Relaxed surfaces of CuTeSeCl (P21/c)

Miller indices refer to the conventional cell with roughly a = 8.0 Å, b = 4.9 Å, c = 12.0 Å, beta = 116.8°. A slab's termination, or an adsorbate's site, needn't be the most stable one. Unless it was free, the lattice is the bulk crystal's, which may come from another functional.

A (001) slab (4 Cl, 4 Cu, 4 Se and 4 Te atoms), relaxed in r2SCAN+rVV10:
16
Lattice="4.8256 0 0 0 7.9534 0 0 0 22.199" pbc="T T F"
Cl 4.196 4.115 7.096
Te 2.46 6.829 7.301
Se 1.531 1.219 7.492
Cu 0.735 5.434 8.431
Cu 3.165 2.636 8.501
Se 3.946 6.828 9.506
Te 0.033 1.225 9.678
Cl 1.827 3.993 9.87
Cl 2.999 1.383 12.329
Te 4.793 4.152 12.521
Se 0.879 6.502 12.693
Cu 1.661 2.74 13.698
Cu 4.09 7.896 13.768
Se 3.294 4.157 14.707
Te 2.366 6.501 14.898
Cl 0.63 1.261 15.102

A (001) slab with CO added as an adsorbate (1 C, 8 Cl, 8 Cu, 1 O, 8 Se and 8 Te atoms), relaxed in r2SCAN+rVV10 with the first 16 atoms held:
34
Lattice="4.8256 7.9534 0 -4.8256 7.9534 0 0 0 22.199" pbc="T T F"
Cl -0.63 4.115 5.846
Cl -0.63 12.068 5.846
Te -2.366 6.829 6.051
Te 2.46 6.829 6.051
Se -3.294 9.172 6.242
Se 1.531 9.172 6.242
Cu 0.735 5.434 7.181
Cu 0.735 13.387 7.181
Cu -1.661 10.59 7.251
Cu 3.165 10.59 7.251
Se -0.879 6.828 8.256
Se 3.946 6.828 8.256
Te 0.033 1.225 8.428
Te 0.033 9.178 8.428
Cl 1.827 3.993 8.62
Cl 1.827 11.946 8.62
Cl 3.026 9.354 10.951
Te -0.031 12.095 11.241
Te -0.001 4.251 11.277
Se -3.873 6.512 11.392
Cl -1.791 9.285 11.382
Se 0.82 6.573 11.484
Cu 1.731 10.725 12.317
Cu 4.156 7.908 12.373
Cu 1.629 2.809 12.53
Se -1.505 12.18 13.428
Se -1.503 4.144 13.468
Te 2.396 6.585 13.586
Cu -1.303 8.654 13.568
Te -2.607 6.404 13.68
Cl 0.306 1.437 13.841
Cl 0.972 9.2 13.852
C -1.812 9.34 15.212
O -1.982 9.673 16.283

A (001) slab with CO added as an adsorbate (1 C, 8 Cl, 8 Cu, 1 O, 8 Se and 8 Te atoms), relaxed in r2SCAN+rVV10 with the first 16 atoms held:
34
Lattice="4.8256 7.9534 0 -4.8256 7.9534 0 0 0 22.199" pbc="T T F"
Cl -0.63 4.115 5.846
Cl -0.63 12.068 5.846
Te -2.366 6.829 6.051
Te 2.46 6.829 6.051
Se -3.294 9.172 6.242
Se 1.531 9.172 6.242
Cu 0.735 5.434 7.181
Cu 0.735 13.387 7.181
Cu -1.661 10.59 7.251
Cu 3.165 10.59 7.251
Se -0.879 6.828 8.256
Se 3.946 6.828 8.256
Te 0.033 1.225 8.428
Te 0.033 9.178 8.428
Cl 1.827 3.993 8.62
Cl 1.827 11.946 8.62
Cl -1.816 9.345 11.083
Cl 3.012 9.341 11.069
Te -0.029 4.155 11.271
Te -0.03 12.105 11.258
Se -3.933 6.503 11.43
Se 0.882 6.505 11.441
Cu -3.158 10.698 12.447
Cu 1.669 10.698 12.424
Cu -0.732 7.899 12.52
Cu 4.099 7.894 12.5
Se -1.517 12.114 13.45
Se -1.53 4.162 13.451
Te -2.464 6.505 13.642
Te 2.377 6.503 13.64
Cl 0.62 1.27 13.846
Cl 0.65 9.218 13.838
C -1.757 8.951 16.161
O -1.777 10.035 16.468

A (001) slab (8 Cl, 8 Cu, 8 Se and 8 Te atoms), relaxed in r2SCAN+rVV10 with the first 16 atoms held:
32
Lattice="4.8256 7.9534 0 -4.8256 7.9534 0 0 0 22.199" pbc="T T F"
Cl -0.63 4.115 5.846
Cl -0.63 12.068 5.846
Te -2.366 6.829 6.051
Te 2.46 6.829 6.051
Se -3.294 9.172 6.242
Se 1.531 9.172 6.242
Cu 0.735 5.434 7.181
Cu 0.735 13.387 7.181
Cu -1.661 10.59 7.251
Cu 3.165 10.59 7.251
Se -0.879 6.828 8.256
Se 3.946 6.828 8.256
Te 0.033 1.225 8.428
Te 0.033 9.178 8.428
Cl 1.827 3.993 8.62
Cl 1.827 11.946 8.62
Cl -1.814 9.379 11.08
Cl 3.012 9.379 11.081
Te -0.03 4.188 11.274
Te -0.031 12.143 11.274
Se -3.945 6.538 11.442
Se 0.883 6.537 11.442
Cu 1.665 2.779 12.447
Cu 1.664 10.731 12.446
Cu -0.728 7.936 12.515
Cu 4.095 7.937 12.521
Se -1.528 4.196 13.457
Se -1.528 12.149 13.458
Te -2.455 6.54 13.644
Te 2.369 6.539 13.647
Cl 0.638 1.299 13.852
Cl 0.637 9.25 13.851

A (001) slab (8 Cl, 8 Cu, 8 Se and 8 Te atoms), relaxed in HSE06+D4 with the first 16 atoms held:
32
Lattice="4.8256 7.9534 0 -4.8256 7.9534 0 0 0 22.199" pbc="T T F"
Cl -0.63 4.115 5.846
Cl -0.63 12.068 5.846
Te -2.366 6.829 6.051
Te 2.46 6.829 6.051
Se -3.294 9.172 6.242
Se 1.531 9.172 6.242
Cu 0.735 5.434 7.181
Cu 0.735 13.387 7.181
Cu -1.661 10.59 7.251
Cu 3.165 10.59 7.251
Se -0.879 6.828 8.256
Se 3.946 6.828 8.256
Te 0.033 1.225 8.428
Te 0.033 9.178 8.428
Cl 1.827 3.993 8.62
Cl 1.827 11.946 8.62
Cl -1.758 9.323 10.946
Cl 3.068 9.323 10.946
Te 0.002 4.143 11.173
Te 0.002 12.096 11.173
Se -3.846 6.459 11.306
Se 0.979 6.459 11.306
Cu -0.662 7.884 12.391
Cu 4.164 7.884 12.391
Cu -3.106 10.649 12.35
Cu 1.719 10.649 12.35
Se -1.438 4.16 13.337
Se -1.438 12.113 13.337
Te -2.444 6.465 13.487
Te 2.381 6.465 13.487
Cl 0.712 1.201 13.772
Cl 0.712 9.155 13.772

A (001) slab with CO added as an adsorbate (1 C, 8 Cl, 8 Cu, 1 O, 8 Se and 8 Te atoms), relaxed in HSE06+D4 with the first 16 atoms held:
34
Lattice="4.8256 7.9534 0 -4.8256 7.9534 0 0 0 22.199" pbc="T T F"
Cl -0.63 4.115 5.846
Cl -0.63 12.068 5.846
Te -2.366 6.829 6.051
Te 2.46 6.829 6.051
Se -3.294 9.172 6.242
Se 1.531 9.172 6.242
Cu 0.735 5.434 7.181
Cu 0.735 13.387 7.181
Cu -1.661 10.59 7.251
Cu 3.165 10.59 7.251
Se -0.879 6.828 8.256
Se 3.946 6.828 8.256
Te 0.033 1.225 8.428
Te 0.033 9.178 8.428
Cl 1.827 3.993 8.62
Cl 1.827 11.946 8.62
Cl -1.757 9.343 10.942
Cl 3.07 9.341 10.928
Te -0.011 4.152 11.165
Te -0.007 12.098 11.156
Se -3.838 6.459 11.3
Se 0.975 6.465 11.309
Cu -3.114 10.669 12.345
Cu 1.717 10.67 12.332
Cu -0.669 7.905 12.391
Cu 4.165 7.896 12.363
Se -1.436 4.181 13.331
Se -1.43 12.129 13.325
Te -2.454 6.485 13.485
Te 2.387 6.48 13.477
Cl 0.693 1.221 13.758
Cl 0.738 9.161 13.757
C -1.705 8.828 16.078
O -1.706 9.889 16.442

A (10-3) slab (12 Cl, 12 Cu, 12 Se and 12 Te atoms), relaxed in r2SCAN+rVV10:
48
Lattice="4.8256 0 0 0 21.2105 0 0 0 26.9498" pbc="T T F"
Se 3.341 4.141 7.258
Cl 3.13 7.798 7.76
Cu 1.998 5.97 8.031
Te 2.394 1.982 8.209
Se 3.832 11.257 9.085
Te 4.81 5.199 9.206
Cl 0.692 20.76 9.262
Cl 4.111 14.915 9.644
Cu 4.133 1.304 9.862
Cu 0.374 13.047 9.866
Te 4.797 9.105 10.048
Se 0.922 3.035 10.155
Te 2.413 12.331 11.048
Se 3.367 18.392 10.953
Cu 1.704 20.083 11.217
Cl 1.789 6.584 11.374
Cl 3.019 0.739 11.793
Cu 3.082 8.494 11.757
Te 2.42 16.234 11.902
Se 1.418 10.181 12.012
Te 4.802 19.44 12.901
Se 3.852 4.318 13.087
Cu 0.689 6.012 13.348
Cl 0.614 13.708 13.252
Cu 4.136 15.617 13.602
Cl 4.211 7.921 13.698
Se 0.974 17.311 13.863
Te 0.023 2.188 14.049
Se 3.408 11.447 14.938
Te 2.406 5.394 15.048
Cu 1.743 13.135 15.193
Cl 1.806 20.89 15.157
Cl 3.037 15.044 15.575
Cu 3.122 1.546 15.733
Te 2.412 9.298 15.902
Se 1.459 3.236 15.997
Se 3.903 18.594 16.795
Te 0.029 12.523 16.902
Cu 4.452 8.582 17.084
Cu 0.693 20.324 17.087
Cl 0.715 6.713 17.306
Cl 4.133 0.869 17.688
Te 0.016 16.429 17.744
Se 0.993 10.372 17.865
Te 2.431 19.647 18.741
Cu 2.827 15.658 18.919
Cl 1.695 13.83 19.19
Se 1.485 17.487 19.692
